Relaxed structures from a DFT study of Sn on In's site at the inversion domain boundary of the type IDB* on (10-10) in InN (P63mc)

They can include metastable forms and reference structures, such as a clean host or a free molecule. Learned potentials proposed many of the starting structures, and made any amorphous part.

A guest at one site (In143N144Sn, charge +1), relaxed in r2SCAN:
288
Lattice="10.6427 0 0 0 11.4441 0 0 0 36.9844" pbc="T T T"
In 0.001 0.014 0.958
In 3.55 0.014 0.958
In 7.097 0.015 0.961
N 0 3.566 0.972
N 3.55 3.566 0.972
N 7.096 3.566 0.979
In 0.001 5.737 0.96
In 3.549 5.737 0.96
In 7.097 5.738 0.963
N 0.001 9.288 0.968
N 3.549 9.288 0.968
N 7.097 9.288 0.971
N 1.775 0.703 1.992
N 5.322 0.705 1.994
N 8.871 0.705 1.994
In 1.775 2.872 1.977
In 5.321 2.874 1.987
In 8.872 2.874 1.987
N 1.775 6.424 1.994
N 5.321 6.424 1.996
N 8.872 6.424 1.996
In 1.775 8.595 1.979
In 5.322 8.595 1.982
In 8.871 8.595 1.982
In 1.775 0.002 4.027
In 5.324 0.007 4.03
In 8.868 0.007 4.03
N 1.774 3.566 4.042
In 1.775 5.738 4.033
In 5.323 5.738 4.036
In 8.869 5.738 4.036
N 1.774 9.277 4.041
N 5.319 9.282 4.042
N 8.873 9.282 4.042
N 5.316 3.564 4.056
N 8.876 3.564 4.056
In 0.008 2.858 5.036
In 3.541 2.858 5.035
In 7.096 2.859 5.047
In 7.096 8.59 5.049
N 0.003 0.699 5.061
N 3.546 0.699 5.061
N 7.096 0.695 5.064
N 0.002 6.412 5.074
N 3.547 6.412 5.074
N 7.096 6.423 5.064
In 0.001 8.585 5.051
In 3.548 8.585 5.051
In 3.564 0.008 7.101
In 7.095 0.007 7.114
In 10.626 0.008 7.101
N 0.062 3.544 7.144
N 3.485 3.544 7.144
N 7.095 3.575 7.1
In 0.006 5.748 7.124
In 3.542 5.748 7.124
In 7.095 5.745 7.114
N 0.006 9.296 7.11
N 3.541 9.296 7.11
N 7.095 9.287 7.107
N 5.319 0.694 8.106
N 8.87 0.694 8.107
N 1.773 0.763 8.086
Sn 1.773 2.87 8.107
In 5.332 2.893 8.111
In 8.857 2.893 8.111
N 1.774 6.399 8.126
N 5.317 6.399 8.113
N 8.873 6.398 8.113
In 1.773 8.606 8.108
In 5.321 8.615 8.107
In 8.869 8.615 8.107
N 1.772 2.899 10.19
In 1.772 0.653 10.281
In 5.325 0.668 10.273
In 8.863 0.668 10.273
N 5.32 2.877 10.26
N 8.867 2.878 10.26
In 1.772 6.41 10.291
In 5.322 6.396 10.279
In 8.866 6.396 10.279
N 1.772 8.615 10.263
N 5.32 8.601 10.263
N 8.868 8.601 10.263
N 0 0.001 11.261
N 3.544 0.001 11.261
In 3.559 3.565 11.255
In 7.093 3.555 11.263
In 10.629 3.565 11.255
N 0 5.72 11.272
N 3.544 5.72 11.272
N 7.094 5.717 11.272
In 3.55 9.273 11.264
In 7.094 9.271 11.263
In 10.637 9.273 11.264
N 7.094 11.437 11.269
In 3.545 0.695 13.328
In 7.093 0.696 13.327
In 10.642 0.695 13.328
N 0.007 2.864 13.291
N 3.537 2.864 13.29
N 7.093 2.863 13.307
In 3.546 6.422 13.333
In 7.093 6.419 13.331
In 10.64 6.422 13.333
N 3.546 8.589 13.311
N 7.093 8.586 13.312
N 10.641 8.589 13.311
N 1.772 0.001 14.333
N 5.318 0.001 14.332
N 8.869 0.001 14.332
In 5.316 3.55 14.335
In 8.87 3.55 14.335
In 1.772 3.555 14.34
N 1.772 5.724 14.337
N 5.319 5.72 14.335
N 8.868 5.72 14.335
In 1.772 9.273 14.343
In 5.321 9.273 14.343
In 8.866 9.273 14.343
In 1.772 0.689 16.393
In 5.319 0.689 16.392
In 8.868 0.689 16.392
N 1.772 2.859 16.378
N 5.317 2.859 16.375
N 8.87 2.859 16.375
In 1.772 6.412 16.396
In 5.32 6.41 16.394
In 8.867 6.41 16.394
N 1.772 8.582 16.384
N 5.32 8.581 16.384
N 8.868 8.581 16.384
In 3.546 3.549 17.413
In 7.094 3.547 17.408
In 10.641 3.549 17.413
N 3.546 5.719 17.408
N 7.094 5.718 17.407
N 10.641 5.719 17.408
In 3.546 9.27 17.415
In 7.094 9.27 17.415
In 10.641 9.27 17.415
N 3.546 11.441 17.406
N 7.094 11.441 17.405
N 10.641 11.441 17.406
In 3.547 0.686 19.463
In 7.094 0.686 19.462
In 10.642 0.686 19.463
N -0.001 2.857 19.454
N 3.546 2.857 19.454
N 7.094 2.857 19.451
In 3.547 6.408 19.464
In 7.094 6.408 19.463
In 10.642 6.408 19.464
N -0.001 8.579 19.457
N 3.547 8.579 19.457
N 7.094 8.578 19.456
In 1.773 3.548 20.483
In 5.321 3.547 20.482
In 8.867 3.547 20.482
N 1.773 5.718 20.481
N 5.321 5.718 20.48
N 8.868 5.718 20.48
In 1.773 9.27 20.485
In 5.321 9.27 20.485
In 8.868 9.27 20.485
N 1.773 11.44 20.48
N 5.321 11.44 20.479
N 8.868 11.44 20.479
In 1.773 0.686 22.534
In 5.321 0.686 22.534
In 8.868 0.686 22.534
N 1.774 2.857 22.528
N 5.321 2.857 22.527
N 8.868 2.857 22.527
In 1.773 6.408 22.535
In 5.321 6.408 22.535
In 8.868 6.408 22.535
N 1.774 8.579 22.53
N 5.321 8.579 22.53
N 8.869 8.579 22.53
In 0 3.553 23.548
In 3.548 3.553 23.548
In 7.095 3.553 23.548
In 0 9.275 23.549
In 3.547 9.275 23.549
In 7.095 9.275 23.549
N 0 5.72 23.553
N 3.547 5.72 23.553
N 7.095 5.72 23.553
N 0 11.442 23.552
N 3.547 11.442 23.553
N 7.095 11.442 23.553
In 0 0.687 25.61
In 3.548 0.687 25.61
In 7.096 0.687 25.61
N 0.001 2.852 25.597
N 3.548 2.852 25.597
N 7.096 2.852 25.597
In 0 6.409 25.611
In 3.548 6.409 25.611
In 7.096 6.409 25.611
N 0.001 8.574 25.597
N 3.548 8.574 25.597
N 7.096 8.574 25.597
N 1.774 0.014 26.601
N 5.322 0.014 26.601
N 8.869 0.014 26.601
In 1.774 3.529 26.598
In 5.322 3.529 26.598
In 8.87 3.529 26.598
N 1.774 5.735 26.601
N 5.322 5.735 26.601
N 8.869 5.735 26.601
In 1.774 9.251 26.598
In 5.322 9.251 26.598
In 8.87 9.251 26.598
In 1.775 0.038 28.761
In 5.323 0.038 28.761
In 8.87 0.038 28.761
N 1.775 3.553 28.76
N 5.323 3.553 28.76
N 8.87 3.553 28.76
In 1.775 5.759 28.761
In 5.323 5.759 28.761
In 8.87 5.759 28.761
N 1.775 9.275 28.76
N 5.323 9.275 28.759
N 8.87 9.275 28.759
In 0.001 2.879 29.749
In 3.549 2.879 29.749
In 7.097 2.879 29.749
In 0.001 8.601 29.748
In 3.549 8.601 29.748
In 7.097 8.601 29.748
N 0.001 0.714 29.764
N 3.549 0.714 29.764
N 7.097 0.714 29.764
N 0.001 6.436 29.764
N 3.549 6.436 29.764
N 7.097 6.436 29.764
In 0.002 0.012 31.81
In 3.55 0.012 31.81
In 7.097 0.012 31.81
N 0.001 3.567 31.809
N 3.55 3.567 31.809
N 7.097 3.567 31.809
In 0.002 5.734 31.81
In 3.55 5.734 31.811
In 7.097 5.734 31.81
N 0.002 9.289 31.808
N 3.55 9.289 31.808
N 7.097 9.289 31.808
N 1.776 0.708 32.831
N 5.323 0.708 32.832
N 8.871 0.708 32.832
In 1.776 2.879 32.825
In 5.324 2.879 32.826
In 8.87 2.879 32.826
N 1.776 6.43 32.831
N 5.323 6.43 32.832
N 8.871 6.43 32.832
In 1.776 8.601 32.824
In 5.323 8.601 32.824
In 8.871 8.601 32.824
In 1.776 0.016 34.874
In 5.324 0.016 34.874
In 8.87 0.016 34.874
N 1.776 3.568 34.882
N 5.324 3.568 34.884
N 8.869 3.568 34.883
In 1.776 5.738 34.874
In 5.324 5.738 34.875
In 8.87 5.738 34.875
N 1.776 9.29 34.88
N 5.324 9.29 34.881
N 8.87 9.29 34.881
N 0.002 0.707 35.904
N 3.549 0.707 35.904
N 7.097 0.708 35.906
In 0.001 2.877 35.896
In 3.55 2.877 35.896
In 7.097 2.878 35.901
N 0.002 6.429 35.905
N 3.549 6.429 35.905
N 7.097 6.428 35.907
In 0.002 8.599 35.895
In 3.549 8.599 35.895
In 7.097 8.6 35.897

A guest at one site (In143N144Sn, charge +1), relaxed in r2SCAN:
288
Lattice="10.6427 0 0 0 11.4441 0 0 0 36.9844" pbc="T T T"
In 0 0.011 0.961
In 3.545 0.015 0.966
In 7.098 0.015 0.966
N 0 3.566 0.968
N 3.547 3.565 0.971
N 7.096 3.565 0.971
In 0 5.736 0.959
In 3.548 5.736 0.96
In 7.095 5.736 0.96
N 0 9.286 0.971
N 3.546 9.29 0.972
N 7.097 9.29 0.972
N 1.765 0.704 2.008
N 5.321 0.704 1.996
N 8.877 0.704 2.008
In 1.772 2.877 1.981
In 5.321 2.875 1.982
In 8.871 2.877 1.981
N 1.773 6.423 1.995
N 5.321 6.426 1.992
N 8.87 6.423 1.995
In 1.774 8.592 1.981
In 5.321 8.596 1.982
In 8.869 8.592 1.981
In 1.789 0.006 4.037
In 5.321 0.013 4.034
In 8.854 0.006 4.037
N 1.768 3.557 4.044
N 5.321 3.564 4.04
N 8.875 3.557 4.044
In 1.774 5.735 4.035
In 5.321 5.736 4.032
In 8.869 5.735 4.035
N 1.774 9.286 4.044
N 5.321 9.287 4.041
N 8.869 9.286 4.044
In 0 8.588 5.037
In 3.551 8.584 5.05
In 7.092 8.584 5.05
N 0 0.677 5.137
N 3.547 0.706 5.067
N 7.096 0.706 5.067
In 0 2.883 5.057
In 3.55 2.874 5.05
In 7.093 2.874 5.05
N 0 6.43 5.069
N 3.547 6.419 5.063
N 7.096 6.419 5.063
Sn 0 0.014 7.117
In 3.558 0.013 7.108
In 7.085 0.013 7.108
N 0 3.571 7.107
N 3.543 3.567 7.107
N 7.1 3.567 7.107
In 0 5.739 7.118
In 3.547 5.739 7.116
In 7.095 5.739 7.116
N 3.547 9.299 7.103
N 7.096 9.299 7.103
N 0 9.368 7.108
N 1.714 0.669 8.075
N 5.321 0.696 8.109
N 8.929 0.669 8.075
In 1.773 2.919 8.11
In 5.321 2.909 8.112
In 8.87 2.919 8.11
N 1.769 6.424 8.104
N 5.321 6.409 8.108
N 8.873 6.424 8.104
In 1.788 8.621 8.114
In 5.321 8.616 8.108
In 8.855 8.621 8.114
In 1.766 0.668 10.284
In 5.321 0.674 10.278
In 8.877 0.668 10.284
N 1.776 2.861 10.253
N 5.322 2.878 10.264
N 8.867 2.861 10.253
In 1.772 6.397 10.275
In 5.321 6.389 10.274
In 8.87 6.397 10.276
N 1.771 8.604 10.262
N 5.321 8.597 10.262
N 8.872 8.604 10.262
In 0 3.546 11.259
In 3.548 3.551 11.262
In 7.095 3.551 11.262
N 0 5.709 11.263
N 3.544 5.714 11.264
N 7.099 5.714 11.264
In 0 9.267 11.271
In 3.55 9.269 11.263
In 7.093 9.269 11.263
N 0 11.432 11.268
N 3.543 11.436 11.254
N 7.1 11.436 11.254
In 0 0.693 13.332
In 3.546 0.692 13.323
In 7.097 0.692 13.323
N 0 2.859 13.304
N 3.546 2.859 13.306
N 7.097 2.859 13.306
In 0 6.41 13.327
In 3.547 6.414 13.326
In 7.096 6.414 13.326
N 0 8.578 13.313
N 3.547 8.582 13.308
N 7.096 8.582 13.308
In 1.774 3.547 14.34
In 5.321 3.547 14.337
In 8.869 3.547 14.34
N 1.774 5.718 14.333
N 5.321 5.718 14.331
N 8.869 5.718 14.333
In 1.774 9.267 14.342
In 5.321 9.268 14.34
In 8.868 9.267 14.342
N 1.775 11.439 14.331
N 5.321 11.44 14.325
N 8.868 11.439 14.331
In 1.774 0.686 16.391
In 5.321 0.686 16.387
In 8.868 0.686 16.391
N 1.773 2.856 16.38
N 5.321 2.856 16.379
N 8.869 2.856 16.38
In 1.774 6.408 16.392
In 5.321 6.408 16.39
In 8.869 6.408 16.392
N 1.774 8.578 16.383
N 5.321 8.578 16.381
N 8.869 8.578 16.383
In 0 3.546 17.412
In 3.548 3.546 17.411
In 7.095 3.546 17.411
N 0 5.717 17.406
N 3.548 5.716 17.406
N 7.095 5.716 17.406
In 0 9.268 17.414
In 3.548 9.268 17.413
In 7.095 9.268 17.413
N 0 11.439 17.405
N 3.549 11.439 17.404
N 7.094 11.439 17.404
In 0 0.685 19.461
In 3.548 0.685 19.46
In 7.095 0.685 19.46
N 0 2.856 19.455
N 3.548 2.856 19.454
N 7.095 2.856 19.454
In 0 6.407 19.461
In 3.548 6.407 19.461
In 7.095 6.407 19.461
N 0 8.578 19.456
N 3.548 8.578 19.455
N 7.095 8.578 19.455
In 1.774 3.547 20.482
In 5.321 3.548 20.482
In 8.869 3.547 20.482
N 1.774 5.718 20.479
N 5.321 5.718 20.479
N 8.869 5.718 20.479
In 1.774 9.27 20.483
In 5.321 9.27 20.483
In 8.869 9.27 20.483
N 1.774 11.44 20.479
N 5.321 11.44 20.479
N 8.869 11.44 20.479
In 1.774 0.687 22.533
In 5.321 0.687 22.533
In 8.869 0.687 22.533
N 1.774 2.858 22.528
N 5.321 2.858 22.528
N 8.869 2.858 22.528
In 1.774 6.409 22.533
In 5.321 6.409 22.533
In 8.869 6.409 22.533
N 1.774 8.58 22.529
N 5.321 8.58 22.529
N 8.869 8.58 22.529
In 0 3.554 23.547
In 3.548 3.554 23.547
In 7.095 3.554 23.547
In 0 9.276 23.547
In 3.548 9.276 23.547
In 7.095 9.276 23.547
N 0 0 23.552
N 3.548 0 23.552
N 7.095 0 23.552
N 0 5.722 23.552
N 3.548 5.722 23.553
N 7.095 5.722 23.553
In 0 0.689 25.61
In 3.548 0.689 25.61
In 7.095 0.689 25.61
N 0 2.854 25.597
N 3.548 2.854 25.597
N 7.095 2.854 25.597
In 0 6.411 25.609
In 3.548 6.411 25.609
In 7.095 6.411 25.609
N 0 8.576 25.597
N 3.548 8.576 25.597
N 7.095 8.576 25.597
N 1.774 0.016 26.602
N 5.321 0.016 26.602
N 8.869 0.016 26.602
In 1.774 3.531 26.596
In 5.321 3.531 26.596
In 8.869 3.531 26.596
N 1.774 5.738 26.601
N 5.321 5.738 26.601
N 8.869 5.738 26.601
In 1.774 9.253 26.597
In 5.321 9.253 26.597
In 8.869 9.253 26.597
In 1.774 0.039 28.761
In 5.321 0.039 28.761
In 8.869 0.039 28.761
N 1.774 3.554 28.759
N 5.321 3.554 28.759
N 8.869 3.554 28.759
In 1.774 5.761 28.76
In 5.321 5.761 28.76
In 8.869 5.761 28.76
N 1.774 9.277 28.76
N 5.321 9.277 28.76
N 8.869 9.277 28.76
In 0 2.88 29.747
In 3.548 2.88 29.747
In 7.095 2.88 29.747
In 0 8.602 29.747
In 3.548 8.602 29.748
In 7.095 8.602 29.748
N 0 0.715 29.765
N 3.548 0.715 29.766
N 7.095 0.715 29.766
N 0 6.437 29.764
N 3.548 6.437 29.764
N 7.095 6.437 29.764
In 0 0.013 31.81
In 3.548 0.013 31.811
In 7.095 0.013 31.811
N 0 3.567 31.808
N 3.548 3.567 31.808
N 7.095 3.567 31.808
In 0 5.735 31.809
In 3.548 5.735 31.81
In 7.095 5.735 31.81
N 0 9.289 31.809
N 3.548 9.29 31.809
N 7.095 9.29 31.809
N 1.774 0.708 32.833
N 5.321 0.708 32.837
N 8.869 0.708 32.833
In 1.774 2.879 32.823
In 5.321 2.879 32.825
In 8.869 2.879 32.823
N 1.774 6.43 32.831
N 5.321 6.43 32.833
N 8.869 6.43 32.831
In 1.774 8.601 32.824
In 5.321 8.602 32.825
In 8.869 8.601 32.824
In 1.774 0.016 34.875
In 5.321 0.017 34.88
In 8.869 0.016 34.875
N 1.774 3.568 34.881
N 5.321 3.568 34.882
N 8.869 3.568 34.881
In 1.774 5.738 34.873
In 5.321 5.738 34.875
In 8.869 5.738 34.873
N 1.774 9.29 34.882
N 5.321 9.291 34.883
N 8.869 9.29 34.882
N 0 0.706 35.909
N 3.545 0.707 35.911
N 7.097 0.707 35.911
In 0 2.877 35.894
In 3.547 2.878 35.896
In 7.096 2.878 35.896
N 0 6.428 35.904
N 3.547 6.429 35.905
N 7.096 6.429 35.905
In 0 8.598 35.895
In 3.547 8.599 35.897
In 7.096 8.599 35.897

A guest at one site (In143N144Sn, charge +1), relaxed in r2SCAN:
288
Lattice="10.6427 0 0 0 11.4441 0 0 0 36.9844" pbc="T T T"
In 3.547 0.004 0.958
In 7.092 0.004 0.958
In 10.641 0 0.955
N 3.54 3.561 0.984
N 7.099 3.561 0.984
N 10.641 3.563 0.969
In 3.548 5.735 0.959
In 7.092 5.735 0.959
In 10.641 5.735 0.956
N 3.544 9.279 0.969
N 7.096 9.279 0.969
N 10.641 9.276 0.967
N 1.769 0.697 1.993
N 5.32 0.693 1.993
N 8.871 0.697 1.993
In 1.765 2.859 1.969
In 5.32 2.861 1.982
In 8.874 2.859 1.969
N 1.771 6.412 1.997
N 5.32 6.42 1.991
N 8.868 6.412 1.997
In 1.772 8.589 1.983
In 5.32 8.59 1.982
In 8.868 8.589 1.983
In 1.786 0.006 4.03
In 5.32 0.001 4.036
In 8.853 0.006 4.03
N 5.32 3.56 4.036
In 1.77 5.745 4.039
In 5.32 5.736 4.034
In 8.87 5.745 4.039
N 1.767 9.288 4.041
N 5.32 9.276 4.039
N 8.873 9.288 4.041
N 1.712 3.533 4.073
N 8.928 3.533 4.073
N 3.545 0.697 5.062
N 7.095 0.697 5.062
N 10.641 0.771 5.06
In 3.558 2.857 5.064
In 7.082 2.857 5.064
Sn 10.641 2.861 5.052
N 3.542 6.41 5.059
N 7.098 6.41 5.059
N 10.641 6.414 5.062
In 3.546 8.585 5.055
In 7.094 8.585 5.055
In 10.641 8.584 5.055
N -0.001 3.543 7.024
In 3.55 0.005 7.124
In 7.091 0.005 7.123
In 10.642 0.011 7.139
N 3.547 3.574 7.095
N 7.093 3.574 7.096
In -0.001 5.747 7.119
In 3.549 5.74 7.124
In 7.092 5.74 7.124
N -0.001 9.298 7.095
N 3.545 9.285 7.101
N 7.096 9.285 7.101
N 1.774 0.693 8.102
N 5.32 0.691 8.106
N 8.867 0.693 8.102
In 1.788 2.891 8.104
In 5.32 2.897 8.11
In 8.853 2.891 8.104
N 1.768 6.399 8.11
N 5.32 6.411 8.11
N 8.873 6.399 8.11
In 1.772 8.615 8.109
In 5.32 8.619 8.112
In 8.868 8.615 8.109
N 1.768 2.887 10.248
N 8.875 2.887 10.248
In 1.773 0.675 10.277
In 5.321 0.672 10.277
In 8.87 0.675 10.277
N 5.321 2.88 10.26
In 1.773 6.396 10.282
In 5.321 6.397 10.28
In 8.87 6.396 10.282
N 1.773 8.601 10.26
N 5.321 8.603 10.264
N 8.87 8.601 10.26
In 0 3.557 11.265
In 3.547 3.555 11.259
In 7.096 3.555 11.259
N 0 5.719 11.272
N 3.547 5.718 11.269
N 7.095 5.718 11.269
In 0 9.275 11.262
In 3.547 9.276 11.262
In 7.096 9.276 11.262
N 0 11.442 11.265
N 3.545 11.442 11.266
N 7.097 11.442 11.266
In 0 0.695 13.328
In 3.547 0.697 13.326
In 7.096 0.697 13.326
N 0 2.863 13.308
N 3.546 2.864 13.305
N 7.097 2.864 13.305
In 0 6.421 13.331
In 3.548 6.419 13.328
In 7.096 6.419 13.328
N 0 8.588 13.31
N 3.547 8.587 13.31
N 7.096 8.587 13.31
N 1.774 0 14.335
N 5.322 0.001 14.333
N 8.869 0 14.335
In 1.774 3.552 14.34
In 5.322 3.551 14.336
In 8.869 3.552 14.34
N 1.774 5.722 14.336
N 5.322 5.722 14.335
N 8.869 5.722 14.336
In 1.774 9.273 14.341
In 5.322 9.273 14.34
In 8.869 9.273 14.341
In 1.774 0.69 16.392
In 5.322 0.69 16.39
In 8.869 0.69 16.392
N 1.774 2.86 16.382
N 5.322 2.86 16.38
N 8.87 2.86 16.382
In 1.775 6.412 16.393
In 5.322 6.412 16.391
In 8.869 6.412 16.393
N 1.774 8.582 16.384
N 5.322 8.582 16.383
N 8.87 8.582 16.384
In 0.001 3.55 17.412
In 3.549 3.549 17.411
In 7.095 3.549 17.411
N 0.001 5.72 17.409
N 3.549 5.72 17.408
N 7.095 5.72 17.408
In 0.001 9.272 17.413
In 3.548 9.272 17.412
In 7.095 9.272 17.412
N 0.001 11.442 17.408
N 3.548 11.442 17.407
N 7.095 11.442 17.407
In 0.001 0.688 19.461
In 3.548 0.688 19.461
In 7.096 0.688 19.461
N 0.001 2.859 19.456
N 3.548 2.859 19.456
N 7.096 2.859 19.456
In 0.001 6.41 19.462
In 3.548 6.41 19.461
In 7.096 6.41 19.461
N 0.001 8.581 19.457
N 3.548 8.581 19.457
N 7.096 8.581 19.457
In 1.775 3.55 20.482
In 5.322 3.55 20.482
In 8.869 3.55 20.482
N 1.774 5.72 20.481
N 5.322 5.72 20.481
N 8.869 5.72 20.481
In 1.774 9.272 20.482
In 5.322 9.272 20.482
In 8.869 9.272 20.482
N 1.775 11.443 20.481
N 5.322 11.443 20.481
N 8.869 11.443 20.481
In 1.774 0.689 22.532
In 5.322 0.689 22.532
In 8.869 0.689 22.532
N 1.774 2.86 22.53
N 5.322 2.86 22.53
N 8.869 2.86 22.53
In 1.774 6.411 22.533
In 5.322 6.411 22.533
In 8.869 6.411 22.533
N 1.774 8.582 22.53
N 5.322 8.582 22.53
N 8.869 8.582 22.53
In 0 3.557 23.546
In 3.548 3.557 23.546
In 7.095 3.557 23.546
In 0 9.279 23.546
In 3.548 9.279 23.546
In 7.095 9.279 23.546
N 0 0.002 23.554
N 3.548 0.002 23.554
N 7.096 0.002 23.554
N 0 5.724 23.554
N 3.548 5.724 23.554
N 7.096 5.724 23.554
In 0 0.692 25.608
In 3.548 0.692 25.608
In 7.095 0.692 25.608
N 0 2.857 25.598
N 3.548 2.857 25.598
N 7.095 2.857 25.598
In 0 6.414 25.609
In 3.548 6.414 25.609
In 7.095 6.414 25.609
N 0 8.579 25.598
N 3.548 8.579 25.598
N 7.095 8.579 25.598
N 1.774 0.018 26.602
N 5.321 0.018 26.602
N 8.869 0.018 26.602
In 1.774 3.533 26.596
In 5.321 3.533 26.596
In 8.869 3.533 26.596
N 1.774 5.74 26.602
N 5.321 5.74 26.602
N 8.869 5.74 26.602
In 1.774 9.256 26.595
In 5.321 9.256 26.595
In 8.869 9.256 26.595
In 1.773 0.041 28.759
In 5.321 0.041 28.759
In 8.868 0.041 28.759
N 1.773 3.557 28.761
N 5.321 3.557 28.761
N 8.868 3.557 28.761
In 1.773 5.763 28.759
In 5.321 5.763 28.759
In 8.868 5.763 28.759
N 1.773 9.279 28.76
N 5.321 9.279 28.759
N 8.868 9.279 28.76
In -0.001 2.881 29.746
In 3.547 2.881 29.747
In 7.094 2.881 29.747
In -0.001 8.603 29.744
In 3.547 8.603 29.745
In 7.094 8.603 29.745
N -0.001 0.716 29.764
N 3.547 0.717 29.765
N 7.094 0.717 29.765
N -0.001 6.438 29.764
N 3.547 6.438 29.765
N 7.094 6.438 29.765
In -0.001 0.012 31.807
In 3.547 0.013 31.808
In 7.093 0.013 31.808
N 3.548 3.567 31.811
N 7.093 3.567 31.811
N 10.642 3.567 31.81
In -0.001 5.734 31.807
In 3.547 5.735 31.808
In 7.094 5.735 31.808
N 3.547 9.289 31.808
N 7.093 9.289 31.808
N 10.642 9.289 31.808
N 1.773 0.707 32.832
N 5.32 0.707 32.834
N 8.868 0.707 32.832
In 1.773 2.878 32.822
In 5.32 2.878 32.827
In 8.867 2.878 32.822
N 1.773 6.429 32.831
N 5.32 6.429 32.833
N 8.868 6.429 32.831
In 1.773 8.6 32.82
In 5.32 8.6 32.822
In 8.868 8.6 32.82
In 1.773 0.012 34.871
In 5.32 0.013 34.874
In 8.867 0.012 34.871
N 1.773 3.565 34.883
N 5.32 3.565 34.891
N 8.866 3.565 34.883
In 1.773 5.735 34.871
In 5.32 5.736 34.873
In 8.867 5.735 34.871
N 1.773 9.287 34.88
N 5.32 9.287 34.882
N 8.867 9.286 34.88
N 3.545 0.703 35.907
N 7.095 0.703 35.907
N 10.641 0.702 35.905
In 3.544 2.873 35.899
In 7.095 2.873 35.899
In 10.641 2.872 35.889
N 3.545 6.423 35.906
N 7.095 6.423 35.906
N 10.641 6.424 35.904
In 3.546 8.594 35.894
In 7.094 8.594 35.893
In 10.641 8.594 35.89
